Relaxed point defects in BN (P63/mmc)

Each is one defect in a periodic cell, named by the atoms that it adds and removes. Nearby atoms may have rearranged, and its site needn't be the most stable one. Unless it was free, the lattice is the bulk crystal's, which may come from another functional.

Pd in place of one B atom (B47N48Pd, charge -3), loosely relaxed in r2SCAN+rVV10:
96
Lattice="3.7509 -6.4968 6.5259 -7.5018 0 6.5259 -5.0012 -8.6623 0" pbc="T T T"
N -3.725 -7.94 1.216
B -3.798 -9.303 1.457
B -2.582 -7.198 1.48
N -2.564 -5.72 1.527
N -1.317 -3.56 1.53
B -2.575 -2.833 1.461
B -0.072 -2.819 1.545
N -0.068 -1.402 1.471
B -1.341 -0.65 1.498
N -6.411 -7.945 1.613
B -3.848 -4.988 1.563
B -1.336 -5.008 1.566
N -5.063 -5.599 1.753
Pd -4.894 -7.311 3.109
B -3.693 -7.991 4.846
B -3.672 -12.331 4.922
N -4.923 -11.615 4.934
N -2.423 -11.612 4.914
B -7.416 -10.161 4.911
B -4.922 -10.169 4.946
B -2.434 -10.166 4.92
N -8.676 -9.439 4.89
N -1.177 -9.438 4.883
B -8.671 -7.988 4.898
B -6.151 -7.991 4.87
B -1.178 -7.989 4.89
N -7.437 -7.267 4.917
N -2.407 -7.268 4.927
N 0.082 -7.271 4.878
B -4.922 -5.854 4.88
B -7.43 -5.829 4.907
B -2.42 -5.832 4.916
B 0.08 -5.829 4.896
N -6.186 -5.101 4.921
N -3.662 -5.102 4.934
N -1.167 -5.108 4.908
N 1.329 -5.11 4.891
B -6.177 -3.673 4.885
B -3.671 -3.674 4.897
B -1.173 -3.667 4.913
N -4.925 -2.943 4.879
N -2.422 -2.945 4.907
B -4.922 -1.5 4.883
N -6.175 -9.459 4.955
N -3.672 -9.461 4.953
N -4.921 -7.275 5.22
N -0.065 -10.027 7.967
B -1.324 -9.328 8.03
N 1.16 -7.906 7.965
B -0.075 -7.166 8.026
B -3.811 -13.692 8.138
N -2.589 -10.02 8.065
B -3.823 -9.321 8.12
N -1.332 -7.882 8.057
B -2.574 -7.165 8.11
N -2.585 -5.723 8.135
N -0.107 -5.724 8.058
B -1.331 -5.005 8.12
N -6.32 -3.562 8.143
N -6.322 -12.222 8.164
N -3.825 -12.216 8.202
B -7.565 -11.503 8.188
B -5.053 -11.507 8.177
B -2.539 -11.486 8.181
N -10.052 -10.077 8.17
N -7.561 -10.062 8.208
N -5.071 -10.052 8.173
B -8.817 -9.335 8.187
B -6.315 -9.335 8.19
N -8.791 -7.895 8.181
N -6.311 -7.891 8.202
N -3.827 -7.877 8.151
B -7.565 -7.169 8.184
B -5.07 -7.162 8.172
N -7.567 -5.724 8.153
N -5.075 -5.721 8.184
B -6.327 -4.998 8.159
B -3.826 -5.003 8.169
N -3.816 -3.565 8.189
B -5.068 -2.839 8.177
N -8.677 -13.77 11.399
N -6.177 -13.766 11.421
B -8.678 -12.333 11.445
B -6.181 -12.326 11.431
N -7.43 -11.602 11.419
N -4.934 -11.598 11.426
B -7.434 -10.159 11.416
B -4.927 -10.158 11.411
N -6.179 -9.436 11.399
N -3.677 -9.436 11.402
B -6.173 -7.991 11.409
B -3.672 -7.992 11.417
N -4.923 -7.272 11.406
N -2.423 -7.275 11.411
B -4.92 -5.826 11.436
B -7.428 -14.489 11.466

Pd in place of one B atom (B47N48Pd, charge -2, atomic moments summing to 0.9 μB), loosely relaxed in r2SCAN+rVV10:
96
Lattice="3.7509 -6.4968 6.5259 -7.5018 0 6.5259 -5.0012 -8.6623 0" pbc="T T T"
N -3.684 -8.025 1.181
N -0.041 -1.488 1.385
B -1.322 -0.748 1.389
B -2.542 -7.293 1.494
N -1.292 -3.653 1.548
N -3.796 -3.643 1.528
B -2.552 -2.936 1.492
B -0.046 -2.911 1.514
N -2.539 -5.821 1.619
B -1.307 -5.1 1.607
B -3.807 -5.093 1.706
N -5.037 -5.68 2.009
Pd -4.921 -7.578 2.937
B -3.698 -7.881 4.838
B -3.693 -12.231 4.921
N -4.944 -11.509 4.944
N -2.446 -11.507 4.918
B -7.445 -10.061 4.915
B -2.454 -10.062 4.916
N -8.7 -9.341 4.885
N -3.697 -9.349 4.945
N -1.199 -9.337 4.883
B -8.706 -7.892 4.896
B -6.202 -7.885 4.887
B -1.195 -7.889 4.884
N -7.468 -7.166 4.926
N -2.428 -7.162 4.914
N 0.06 -7.172 4.874
B -7.46 -5.73 4.929
B -2.439 -5.73 4.927
B 0.061 -5.729 4.892
N -1.189 -5.005 4.915
N 1.308 -5.009 4.883
B -6.202 -3.565 4.899
B -3.695 -3.566 4.918
B -1.193 -3.565 4.926
N -4.948 -2.847 4.889
N -2.445 -2.846 4.92
B -4.947 -1.4 4.871
B -4.946 -10.066 4.953
N -6.201 -9.35 4.957
B -4.951 -5.714 4.99
N -6.208 -5.004 4.966
N -3.693 -5.005 4.965
N -4.951 -7.159 5.095
N -2.639 -14.521 7.935
B -11.262 -9.408 7.887
N 1.181 -8.006 7.961
B -0.054 -7.266 8.034
B -3.8 -13.789 8.088
N -10.022 -10.174 8.082
N -2.559 -10.134 8.128
B -8.787 -9.432 8.146
B -3.798 -9.426 8.145
B -1.3 -9.432 8.088
N -3.801 -7.981 8.146
N -1.308 -7.987 8.076
B -2.55 -7.266 8.122
N -2.562 -5.823 8.146
N -0.087 -5.824 8.077
B -1.311 -5.102 8.138
N -6.296 -3.652 8.118
B -5.04 -2.937 8.132
N -6.298 -12.318 8.173
N -3.799 -12.323 8.237
B -7.541 -11.598 8.18
B -5.031 -11.607 8.2
N -7.535 -10.157 8.19
N -5.045 -10.155 8.192
B -6.287 -9.432 8.192
N -8.76 -7.991 8.167
N -6.284 -7.987 8.196
B -7.534 -7.264 8.185
B -5.044 -7.261 8.173
N -7.542 -5.817 8.161
N -5.052 -5.818 8.176
B -6.302 -5.091 8.157
B -3.802 -5.101 8.171
N -3.79 -3.662 8.174
B -2.53 -11.592 8.293
B -7.455 -14.395 11.443
N -8.7 -13.671 11.391
N -6.205 -13.669 11.415
B -8.702 -12.235 11.433
B -6.207 -12.229 11.427
N -7.454 -11.504 11.419
N -4.958 -11.502 11.429
B -7.457 -10.061 11.41
B -4.954 -10.061 11.402
N -6.203 -9.339 11.39
N -3.702 -9.343 11.384
B -6.195 -7.894 11.393
B -3.695 -7.897 11.385
N -4.945 -7.177 11.379
N -2.446 -7.18 11.378
B -4.942 -5.731 11.423

Pd in place of one B atom (B47N48Pd, atomic moments summing to 0.9 μB), loosely relaxed in r2SCAN+rVV10:
96
Lattice="3.7509 -6.4968 6.5259 -7.5018 0 6.5259 -5.0012 -8.6623 0" pbc="T T T"
N -3.563 -8.076 1.344
N -3.646 -3.678 1.48
N -1.143 -3.697 1.533
B -2.398 -2.977 1.471
N -2.418 -1.548 1.466
N -2.384 -5.861 1.566
N 0.103 -1.54 1.551
B -1.174 -0.834 1.626
B -3.631 -5.11 1.654
N -6.273 -8.136 1.932
N -4.856 -5.706 1.986
Pd -4.565 -7.491 2.889
B -5.116 -1.35 4.844
B -3.863 -12.179 4.899
N -5.115 -11.454 4.93
N -2.615 -11.454 4.884
B -7.621 -10.014 4.922
B -2.609 -10.017 4.916
N -8.866 -9.292 4.868
N -1.366 -9.288 4.883
B -8.873 -7.849 4.88
B -1.356 -7.847 4.923
N -7.623 -7.124 4.945
N -0.113 -7.124 4.877
B -7.621 -5.679 4.918
B -0.111 -5.68 4.897
N -1.363 -4.958 4.931
N 1.137 -4.958 4.876
B -6.367 -3.509 4.886
B -3.865 -3.511 4.924
B -1.364 -3.514 4.925
N -5.114 -2.794 4.87
N -2.614 -2.794 4.913
B -5.124 -10.019 4.983
N -6.37 -9.293 5.009
N -3.868 -9.287 4.984
B -6.395 -7.854 5.017
N -2.611 -7.121 5.016
B -5.122 -5.651 5.02
B -2.611 -5.67 4.993
N -6.37 -4.953 4.953
N -3.863 -4.954 5.011
B -3.853 -7.848 5.086
N -5.131 -7.115 5.056
N -9.881 -10.214 7.973
B -11.139 -9.5 7.955
B -8.638 -9.477 8.019
N -8.62 -8.032 7.987
B -9.868 -7.304 7.969
B -7.392 -11.641 8.139
N -7.393 -10.198 8.112
N -2.402 -10.183 8.146
B -6.142 -9.479 8.145
B -1.15 -9.467 8.072
N -6.14 -8.033 8.131
N -3.651 -8.025 8.131
N -1.16 -8.025 8.061
B -7.382 -7.305 8.08
B -4.897 -7.306 8.15
B -2.401 -7.304 8.115
B 0.094 -7.309 8.061
N -7.393 -5.863 8.098
N -4.897 -5.864 8.139
N -2.406 -5.862 8.128
N 0.082 -5.867 8.13
B -8.644 -5.139 8.081
B -6.146 -5.143 8.117
B -3.648 -5.14 8.14
B -1.154 -5.142 8.144
N -6.145 -3.703 8.088
N -3.642 -3.699 8.123
B -7.395 -2.977 8.072
B -4.893 -2.988 8.066
N -6.145 -12.361 8.178
B -4.887 -11.646 8.233
N -4.894 -10.199 8.184
B -3.648 -9.47 8.156
B -3.661 -13.82 8.313
N -3.64 -12.364 8.347
B -2.386 -11.629 8.335
B -7.619 -14.344 11.375
N -8.866 -13.621 11.369
N -6.366 -13.623 11.372
B -8.865 -12.181 11.389
B -6.367 -12.18 11.378
N -7.616 -11.456 11.373
N -5.116 -11.456 11.391
B -7.614 -10.014 11.379
B -5.115 -10.012 11.373
N -6.365 -9.291 11.361
N -3.865 -9.29 11.373
B -6.362 -7.847 11.376
B -3.864 -7.845 11.362
N -5.114 -7.124 11.366
N -2.613 -7.127 11.351
B -5.112 -5.681 11.387

Pd in place of one B atom (B47N48Pd, charge +2, atomic moments summing to 0.7 μB), loosely relaxed in r2SCAN+rVV10:
96
Lattice="3.7509 -6.4968 6.5259 -7.5018 0 6.5259 -5.0012 -8.6623 0" pbc="T T T"
B -2.508 -2.148 1.522
B -1.254 -4.307 1.612
N -1.261 -2.867 1.575
B -0.009 -2.154 1.613
N -5.012 -9.372 1.699
B -6.277 -8.679 1.677
B -3.744 -8.682 1.686
B -2.468 -6.465 1.676
N -2.502 -5.027 1.688
B -3.737 -4.285 1.674
N -3.636 -7.268 1.84
Pd -5.001 -6.487 2.949
N -2.49 -12.281 4.897
B -4.99 -10.839 4.875
B -2.485 -10.843 4.89
N -6.243 -10.114 4.88
N -3.739 -10.115 4.889
N -1.236 -10.119 4.882
B -8.753 -8.675 4.892
B -6.264 -8.687 4.92
B -3.718 -8.688 4.92
B -1.229 -8.679 4.876
N -9.994 -7.95 4.891
N -7.496 -7.953 4.923
N -2.485 -7.953 4.912
N 0.013 -7.95 4.852
N -4.991 -7.944 4.931
B -7.516 -6.518 4.929
B -2.465 -6.518 4.906
B 0.017 -6.508 4.854
N -8.741 -5.787 4.898
N -6.236 -5.788 4.939
N -3.747 -5.787 4.926
N -1.241 -5.785 4.861
N 1.259 -5.782 4.862
B -6.246 -4.314 4.932
B -3.741 -4.313 4.919
B -1.239 -4.339 4.861
B 1.263 -4.34 4.872
N -7.491 -3.618 4.894
N -4.993 -3.614 4.931
N -2.494 -3.618 4.872
N 0.008 -3.616 4.858
B -4.997 -2.165 4.894
B -2.497 -2.172 4.875
N -6.243 -1.451 4.883
N -3.744 -1.453 4.881
B -4.99 -6.508 5.143
N -0.011 -9.352 8.043
N -1.269 -7.196 8.042
N 1.227 -7.206 8.04
N -5.035 -13.699 8.077
B -6.278 -12.97 8.082
N -8.76 -11.536 8.095
N -6.269 -11.529 8.107
B -10.007 -10.822 8.101
B -7.517 -10.809 8.1
B -5.025 -10.803 8.146
N -9.999 -9.381 8.087
N -7.509 -9.366 8.093
N -5.015 -9.362 8.108
N -2.521 -9.345 8.074
B -8.756 -8.649 8.089
B -6.262 -8.64 8.103
B -3.771 -8.632 8.09
B -1.265 -8.636 8.054
N -8.742 -7.204 8.08
N -6.257 -7.198 8.091
N -3.766 -7.192 8.079
B -7.499 -6.473 8.099
B -5.012 -6.472 8.119
B -2.516 -6.471 8.072
B -0.02 -6.479 8.053
N -7.51 -5.032 8.118
N -5.016 -5.032 8.111
N -2.52 -5.032 8.071
B -6.261 -4.308 8.124
B -3.765 -4.312 8.104
N -6.261 -2.868 8.123
B -3.809 -12.964 8.223
N -3.775 -11.523 8.242
B -2.539 -10.775 8.222
N -2.639 -13.765 8.395
N -1.264 -11.388 8.391
B -8.744 -13.005 11.435
B -6.249 -13.006 11.423
N -7.492 -12.282 11.43
B -7.487 -10.841 11.409
B -4.994 -10.837 11.412
N -6.237 -10.116 11.394
B -6.237 -8.671 11.382
B -3.742 -8.665 11.404
N -4.99 -7.949 11.389
B -4.993 -6.505 11.398
B -2.495 -6.504 11.411
N -3.743 -5.786 11.419

Fe in place of one B atom (B47FeN48, charge -1, atomic moments summing to 3.7 μB), loosely relaxed in r2SCAN+rVV10:
96
Lattice="3.7509 -6.4968 6.5259 -7.5018 0 6.5259 -5.0012 -8.6623 0" pbc="T T T"
N -3.763 -3.632 1.467
B -2.515 -2.936 1.485
N -2.533 -1.509 1.475
B -3.774 -5.069 1.646
B -1.275 -5.105 1.591
N -1.261 -3.659 1.551
B -0.013 -2.931 1.605
B -3.728 -9.457 1.708
B -2.492 -7.292 1.693
N -2.515 -5.824 1.657
N -0.011 -1.501 1.692
B -1.293 -0.783 1.684
N -5.024 -5.662 1.845
N -6.403 -8.073 1.908
N -3.628 -8.08 1.908
Fe -5.006 -7.231 2.884
B -3.737 -12.227 4.905
N -4.987 -11.506 4.92
N -2.488 -11.504 4.891
B -7.486 -10.056 4.884
B -4.989 -10.064 4.935
B -2.49 -10.061 4.899
N -8.738 -9.336 4.86
N -6.237 -9.342 4.927
N -1.24 -9.337 4.859
B -8.742 -7.89 4.88
B -6.247 -7.893 4.896
B -1.235 -7.893 4.876
N -7.497 -7.164 4.916
N -2.479 -7.165 4.931
N 0.013 -7.171 4.859
B -7.498 -5.724 4.931
B -2.482 -5.723 4.93
B 0.015 -5.728 4.884
N -1.234 -5.004 4.899
N 1.263 -5.007 4.887
B -6.242 -3.556 4.913
B -3.737 -3.556 4.908
B -1.237 -3.561 4.901
N -4.989 -2.839 4.888
N -2.487 -2.839 4.889
B -4.988 -1.393 4.869
N -3.739 -9.342 4.951
B -3.722 -7.898 4.951
N -4.984 -7.164 5.016
B -4.989 -5.701 5.005
N -6.245 -4.999 4.975
N -3.733 -4.999 4.968
N -2.537 -10.115 8.04
B -1.271 -9.422 8.015
N -1.278 -7.98 8.013
B -0.021 -7.268 8.019
N -0.048 -5.826 8.042
N -6.266 -12.321 8.107
B -7.509 -11.602 8.1
B -5.009 -11.601 8.135
N -9.986 -10.19 8.073
N -7.502 -10.161 8.089
N -5.018 -10.151 8.107
B -8.752 -9.441 8.081
B -6.26 -9.431 8.098
B -3.776 -9.415 8.074
N -8.729 -7.998 8.073
N -6.256 -7.987 8.099
N -3.772 -7.974 8.085
B -7.504 -7.266 8.091
B -5.016 -7.261 8.108
B -2.52 -7.261 8.064
N -7.515 -5.822 8.115
N -5.02 -5.821 8.116
N -2.526 -5.821 8.083
B -6.271 -5.1 8.119
B -3.769 -5.104 8.107
B -1.275 -5.101 8.074
N -6.262 -3.663 8.12
N -3.755 -3.668 8.099
B -5.004 -2.952 8.095
B -3.787 -13.785 8.217
N -3.773 -12.315 8.209
B -2.52 -11.557 8.196
B -7.491 -14.389 11.407
N -8.74 -13.669 11.4
N -6.241 -13.666 11.401
B -8.742 -12.228 11.409
B -6.244 -12.224 11.405
N -7.493 -11.503 11.386
N -4.994 -11.499 11.42
B -7.493 -10.06 11.381
B -4.993 -10.057 11.402
N -6.242 -9.336 11.373
N -3.741 -9.335 11.408
B -6.239 -7.892 11.385
B -3.739 -7.89 11.401
N -4.989 -7.171 11.391
N -2.489 -7.171 11.394
B -4.988 -5.727 11.413

Fe in place of one B atom (B47FeN48, charge +1, atomic moments summing to 1.8 μB), loosely relaxed in r2SCAN+rVV10:
96
Lattice="3.7509 -6.4968 6.5259 -7.5018 0 6.5259 -5.0012 -8.6623 0" pbc="T T T"
N -2.512 -1.478 1.548
B -2.471 -7.234 1.632
N -2.497 -5.794 1.618
B -3.726 -5.051 1.643
B -1.242 -5.075 1.591
N -3.753 -3.621 1.555
N -1.25 -3.635 1.581
B -2.498 -2.915 1.553
B 0.003 -2.925 1.611
B -1.261 -0.781 1.626
B -3.737 -9.449 1.661
N -6.334 -8.015 1.72
N 0 -1.479 1.655
N -3.663 -8.021 1.781
N -5.005 -5.691 1.827
Fe -5.02 -7.255 2.632
N -5.001 -7.192 4.77
B -3.75 -12.251 4.901
N -5.001 -11.526 4.905
N -2.501 -11.527 4.907
B -7.51 -10.085 4.901
B -5.001 -10.09 4.917
B -2.494 -10.088 4.907
N -8.753 -9.359 4.891
N -6.252 -9.361 4.91
N -3.751 -9.361 4.918
N -1.251 -9.36 4.89
B -8.762 -7.918 4.901
B -6.279 -7.93 4.913
B -3.724 -7.93 4.912
B -1.242 -7.919 4.894
N -7.503 -7.192 4.908
N -2.498 -7.193 4.911
N 0.001 -7.194 4.881
B 0.002 -5.751 4.888
B -7.51 -5.744 4.912
B -5.001 -5.716 4.914
B -2.494 -5.746 4.912
N -6.253 -5.026 4.918
N -3.749 -5.026 4.919
N -1.25 -5.028 4.894
N 1.251 -5.029 4.894
B -6.255 -3.576 4.904
B -3.752 -3.576 4.907
B -1.251 -3.585 4.899
N -5.002 -2.862 4.895
N -2.501 -2.862 4.898
B -5.005 -1.417 4.89
B -3.782 -13.728 8.141
N -6.255 -12.293 8.126
B -7.503 -11.574 8.125
B -5.013 -11.565 8.136
N -9.989 -10.147 8.115
N -7.499 -10.132 8.119
N -5.005 -10.125 8.125
N -2.509 -10.109 8.107
B -8.744 -9.415 8.113
B -6.254 -9.406 8.122
B -3.762 -9.396 8.112
B -1.254 -9.394 8.094
N -8.74 -7.97 8.097
N -6.25 -7.964 8.108
N -3.757 -7.957 8.104
N -1.257 -7.957 8.087
B -7.494 -7.24 8.109
B -5.004 -7.238 8.123
B -2.507 -7.237 8.106
B -0.007 -7.244 8.082
N -7.501 -5.8 8.118
N -5.003 -5.798 8.119
N -2.505 -5.797 8.114
N -0.015 -5.8 8.087
B -6.251 -5.079 8.127
B -3.752 -5.078 8.125
B -1.261 -5.072 8.109
N -6.25 -3.638 8.132
N -3.748 -3.638 8.122
B -4.996 -2.926 8.122
N -3.76 -12.287 8.166
B -2.532 -11.54 8.183
B -7.506 -14.413 11.42
N -8.753 -13.691 11.419
N -6.253 -13.692 11.426
B -8.752 -12.25 11.423
B -6.255 -12.248 11.42
N -7.502 -11.526 11.419
N -5.003 -11.525 11.421
B -7.501 -10.083 11.409
B -5.003 -10.08 11.412
N -6.252 -9.361 11.402
N -3.752 -9.358 11.418
B -6.25 -7.917 11.403
B -3.753 -7.913 11.411
N -5.002 -7.194 11.409
N -2.501 -7.194 11.417
B -5 -5.751 11.417

Fe in place of one B atom (B47FeN48, charge +3, atomic moments summing to 1.9 μB), loosely relaxed in r2SCAN+rVV10:
96
Lattice="3.7509 -6.4968 6.5259 -7.5018 0 6.5259 -5.0012 -8.6623 0" pbc="T T T"
B -3.724 -9.43 1.624
B -2.429 -7.184 1.642
N -2.473 -5.755 1.625
B -3.692 -5.008 1.623
B -1.212 -5.034 1.6
N -3.736 -3.585 1.57
N -1.231 -3.597 1.584
B -2.477 -2.881 1.568
B 0.024 -2.896 1.588
N -2.497 -1.439 1.561
N 0.016 -1.444 1.602
B -1.244 -0.767 1.605
N -6.33 -7.978 1.743
N -4.99 -5.66 1.748
N -3.646 -7.979 1.771
Fe -4.997 -7.206 2.553
N -5.016 -7.231 4.682
B -3.766 -12.286 4.908
N -5.017 -11.561 4.907
N -2.515 -11.564 4.92
B -7.526 -10.124 4.909
B -5.017 -10.125 4.909
B -2.508 -10.126 4.913
N -8.77 -9.397 4.901
N -6.269 -9.397 4.902
N -3.764 -9.399 4.906
N -1.264 -9.398 4.9
B -8.778 -7.957 4.908
B -6.299 -7.972 4.876
B -3.734 -7.972 4.88
B -1.256 -7.957 4.903
N -7.519 -7.233 4.899
N -2.514 -7.232 4.902
N -0.014 -7.231 4.896
B -7.523 -5.785 4.901
B -5.018 -5.751 4.878
B -2.511 -5.785 4.908
B -0.015 -5.787 4.899
N -6.268 -5.064 4.896
N -3.767 -5.064 4.903
N -1.267 -5.066 4.903
N 1.235 -5.066 4.91
B -6.27 -3.612 4.901
B -3.768 -3.613 4.908
B -1.268 -3.622 4.905
N -5.018 -2.899 4.896
N -2.517 -2.9 4.906
B -5.022 -1.456 4.896
B -3.797 -13.678 8.141
N -6.245 -12.256 8.131
N -3.754 -12.249 8.134
B -7.492 -11.535 8.136
B -5.012 -11.521 8.123
B -2.535 -11.499 8.14
N -9.976 -10.104 8.118
N -7.487 -10.091 8.132
N -4.993 -10.085 8.123
N -2.494 -10.077 8.099
B -8.726 -9.376 8.128
B -6.24 -9.364 8.128
B -3.75 -9.357 8.114
B -1.239 -9.36 8.1
N -8.721 -7.929 8.127
N -6.233 -7.924 8.12
N -3.739 -7.922 8.115
N -1.242 -7.925 8.104
B -7.47 -7.2 8.127
B -4.986 -7.201 8.133
B -2.493 -7.199 8.12
B 0.002 -7.209 8.099
N -7.478 -5.761 8.132
N -4.984 -5.762 8.135
N -2.492 -5.761 8.129
N -0.005 -5.764 8.105
B -6.227 -5.043 8.136
B -3.738 -5.039 8.138
B -1.255 -5.033 8.122
N -6.23 -3.601 8.128
N -3.734 -3.598 8.137
B -4.98 -2.889 8.128
B -7.52 -14.451 11.433
N -8.769 -13.729 11.444
N -6.268 -13.728 11.44
B -8.767 -12.286 11.437
B -6.269 -12.285 11.428
N -7.517 -11.563 11.433
N -5.016 -11.564 11.422
B -7.514 -10.12 11.418
B -5.018 -10.118 11.415
N -6.266 -9.397 11.411
N -3.768 -9.396 11.42
B -6.265 -7.954 11.414
B -3.768 -7.952 11.418
N -5.017 -7.231 11.424
N -2.518 -7.23 11.428
B -5.018 -5.789 11.43

Fe in place of one B atom (B47FeN48, charge -3, atomic moments summing to 2 μB), loosely relaxed in r2SCAN+rVV10:
96
Lattice="3.7509 -6.4968 6.5259 -7.5018 0 6.5259 -5.0012 -8.6623 0" pbc="T T T"
N -3.748 -3.601 1.462
B -2.507 -2.889 1.475
N -2.512 -1.458 1.459
B -1.265 -5.064 1.602
N -1.251 -3.615 1.551
B -0.004 -2.877 1.6
B -3.731 -9.365 1.706
B -2.51 -7.254 1.71
N -2.496 -5.778 1.694
B -3.782 -5.049 1.706
N -0.001 -1.454 1.691
B -1.275 -0.703 1.704
N -3.665 -7.996 1.896
N -6.355 -8.009 1.973
N -4.998 -5.658 1.973
Fe -4.995 -7.224 3.215
B -6.237 -7.92 4.802
B -3.77 -7.926 4.798
B -5.007 -5.791 4.798
B -3.751 -12.269 4.911
N -4.998 -11.554 4.926
N -2.502 -11.551 4.895
B -7.493 -10.099 4.882
B -5.003 -10.105 4.927
B -2.515 -10.1 4.893
N -8.755 -9.376 4.856
N -6.254 -9.399 4.921
N -3.751 -9.401 4.924
N -1.255 -9.377 4.85
B -8.75 -7.924 4.893
B -1.259 -7.924 4.868
N -7.526 -7.199 4.929
N -2.482 -7.203 4.908
N 0.005 -7.209 4.858
B -7.514 -5.763 4.927
B -2.497 -5.767 4.908
B 0.003 -5.768 4.891
N 1.255 -5.05 4.891
N -6.275 -5.035 4.928
N -3.734 -5.036 4.912
N -1.24 -5.045 4.907
B -6.259 -3.614 4.885
B -3.748 -3.614 4.877
B -1.248 -3.605 4.905
N -5.005 -2.882 4.854
N -2.496 -2.885 4.883
B -4.997 -1.441 4.856
N -5.002 -7.213 5.177
N -2.511 -10.092 8.044
B -1.252 -9.389 8.005
N -1.258 -7.941 7.994
B -2.502 -7.225 8.033
B -0.002 -7.222 8.001
N -0.023 -5.78 8.037
N -6.251 -12.28 8.108
B -7.494 -11.559 8.089
N -9.985 -10.131 8.063
N -7.491 -10.118 8.089
N -4.997 -10.111 8.115
B -8.746 -9.393 8.072
B -6.242 -9.393 8.091
B -3.746 -9.384 8.063
N -8.725 -7.952 8.071
N -6.24 -7.948 8.097
N -3.754 -7.939 8.071
B -7.494 -7.23 8.082
B -4.998 -7.221 8.071
N -7.498 -5.783 8.111
N -5.004 -5.778 8.099
N -2.509 -5.781 8.06
B -6.257 -5.055 8.095
B -3.754 -5.062 8.075
B -1.253 -5.064 8.061
N -6.248 -3.615 8.104
N -3.744 -3.622 8.082
B -4.995 -2.894 8.077
B -4.983 -11.564 8.158
B -3.744 -13.752 8.271
N -3.755 -12.275 8.271
B -2.469 -11.545 8.272
B -7.504 -14.431 11.417
N -8.754 -13.71 11.401
N -6.262 -13.704 11.412
B -8.758 -12.267 11.421
B -6.263 -12.262 11.421
N -7.512 -11.54 11.398
N -5.02 -11.534 11.436
B -7.515 -10.095 11.387
B -5.01 -10.096 11.406
N -6.259 -9.373 11.375
N -3.76 -9.373 11.398
B -6.254 -7.93 11.386
B -3.751 -7.934 11.395
N -5.001 -7.212 11.389
N -2.502 -7.212 11.389
B -4.999 -5.769 11.416

Fe in place of one B atom (B47FeN48, charge -2, atomic moments summing to 2.9 μB), loosely relaxed in r2SCAN+rVV10:
96
Lattice="3.7509 -6.4968 6.5259 -7.5018 0 6.5259 -5.0012 -8.6623 0" pbc="T T T"
N -3.755 -3.626 1.458
B -2.514 -2.915 1.476
N -2.52 -1.486 1.47
B -1.271 -5.089 1.601
N -1.26 -3.641 1.555
B -0.011 -2.906 1.613
B -2.495 -7.28 1.738
N -2.507 -5.807 1.7
B -3.782 -5.064 1.706
N -0.009 -1.477 1.725
B -1.29 -0.744 1.738
B -3.728 -9.412 1.75
N -6.397 -8.049 2.022
N -3.63 -8.045 1.987
N -5.01 -5.659 1.968
Fe -5.003 -7.236 3.068
N -1.247 -9.351 4.841
N 0.009 -7.184 4.85
N -4.994 -2.855 4.842
B -4.991 -1.412 4.849
B -3.742 -12.242 4.914
N -4.992 -11.526 4.929
N -2.494 -11.521 4.894
B -7.487 -10.072 4.882
B -4.995 -10.08 4.939
B -2.503 -10.073 4.888
N -8.745 -9.351 4.854
N -6.244 -9.367 4.943
N -3.746 -9.367 4.934
B -8.743 -7.902 4.885
B -6.236 -7.902 4.881
B -3.756 -7.903 4.865
B -1.25 -7.902 4.856
N -7.509 -7.176 4.924
N -2.482 -7.177 4.896
B -4.995 -5.753 4.871
B -7.503 -5.738 4.913
B -2.489 -5.74 4.894
B 0.01 -5.742 4.885
N -6.258 -5.012 4.91
N -3.732 -5.014 4.899
N -1.235 -5.019 4.894
N 1.261 -5.023 4.895
B -6.247 -3.581 4.866
B -3.741 -3.583 4.861
B -1.241 -3.578 4.899
N -2.49 -2.856 4.871
N -4.995 -7.182 5.151
N -2.524 -10.113 8.036
B -1.262 -9.414 7.999
N -1.267 -7.969 7.988
B -2.511 -7.251 8.033
B -0.012 -7.251 8.003
N -0.037 -5.808 8.034
N -6.26 -12.307 8.099
B -7.503 -11.586 8.081
B -4.996 -11.59 8.147
N -9.991 -10.164 8.066
N -7.499 -10.145 8.075
N -5.007 -10.139 8.105
B -8.752 -9.422 8.066
B -6.252 -9.42 8.084
B -3.761 -9.406 8.06
N -8.728 -7.979 8.061
N -6.249 -7.975 8.09
N -3.763 -7.962 8.072
B -7.498 -7.255 8.075
B -5.008 -7.247 8.083
N -7.508 -5.808 8.108
N -5.015 -5.804 8.106
N -2.521 -5.808 8.055
B -6.266 -5.081 8.105
B -3.764 -5.09 8.079
B -1.267 -5.09 8.054
N -3.752 -3.651 8.076
N -6.258 -3.641 8.115
B -5.001 -2.927 8.079
B -3.773 -13.776 8.281
N -3.763 -12.302 8.263
B -2.491 -11.557 8.262
B -7.495 -14.403 11.408
N -8.745 -13.683 11.41
N -6.249 -13.679 11.405
B -8.749 -12.24 11.416
B -6.251 -12.236 11.411
N -7.501 -11.515 11.39
N -5.005 -11.51 11.421
B -7.503 -10.07 11.377
B -5 -10.07 11.394
N -6.249 -9.348 11.366
N -3.749 -9.348 11.387
B -6.246 -7.905 11.381
B -3.743 -7.906 11.39
N -4.994 -7.185 11.391
N -2.494 -7.185 11.384
B -4.992 -5.742 11.418
